Relaxed point defects in ScInO (R-3m)

Each is one defect in a periodic cell, named by the atoms that it adds and removes. Nearby atoms may have rearranged, and its site needn't be the most stable one. Unless it was free, the lattice is the bulk crystal's, which may come from another functional.

One O vacancy (In18O17Sc18), relaxed in r2SCAN:
53
Lattice="5.1866 8.9835 0 5.1866 -8.9835 0 -3.4578 1.9963 -10.2122" pbc="T T T"
In 1.707 -4.974 -9.036
In -0.034 -2.019 -9.031
In 3.471 -2.004 -9.048
In -1.702 0.982 -9.042
In 1.731 1.038 -9.031
In 5.161 1.009 -9.036
In 0.005 3.969 -9.032
In 3.477 3.982 -9.017
In 1.752 6.995 -9.032
Sc 3.457 -3.999 -6.454
Sc 1.73 -0.999 -6.466
Sc 5.192 -0.995 -6.454
Sc -0.003 1.999 -6.456
Sc 3.464 1.997 -6.455
Sc 6.915 1.997 -6.526
Sc 1.73 4.99 -6.475
Sc 5.189 4.985 -6.455
Sc 3.454 7.987 -6.456
O 1.729 -2.995 -5.981
O 5.192 -2.998 -5.983
O 0.001 0 -5.982
O 3.458 0 -5.981
O 1.732 3 -5.978
O 3.455 5.984 -5.978
O 3.423 -6.01 -5.932
O 6.916 0.041 -5.932
O 5.222 2.974 -5.926
O 3.464 -3.978 -4.248
O 1.73 -0.999 -4.234
O 5.177 -1.011 -4.248
O 0.017 1.994 -4.248
O 3.442 1.992 -4.242
O 1.729 4.991 -4.227
O 5.183 5.006 -4.242
O 3.468 7.972 -4.248
Sc 3.484 -5.975 -3.768
Sc -0.004 0.002 -3.753
Sc 6.916 -0.03 -3.768
Sc 5.161 3.009 -3.765
Sc 1.73 -2.999 -3.75
Sc 5.19 -2.997 -3.745
Sc 3.462 0.001 -3.75
Sc 1.73 2.997 -3.743
Sc 3.456 5.987 -3.743
In 5.15 -4.997 -1.172
In 3.483 -2.011 -1.171
In 6.903 -1.962 -1.172
In 1.709 1.003 -1.17
In 5.252 1.038 -1.236
In 8.596 1.026 -1.242
In 6.914 3.916 -1.236
In 3.502 3.967 -1.165
In 5.172 7.002 -1.17
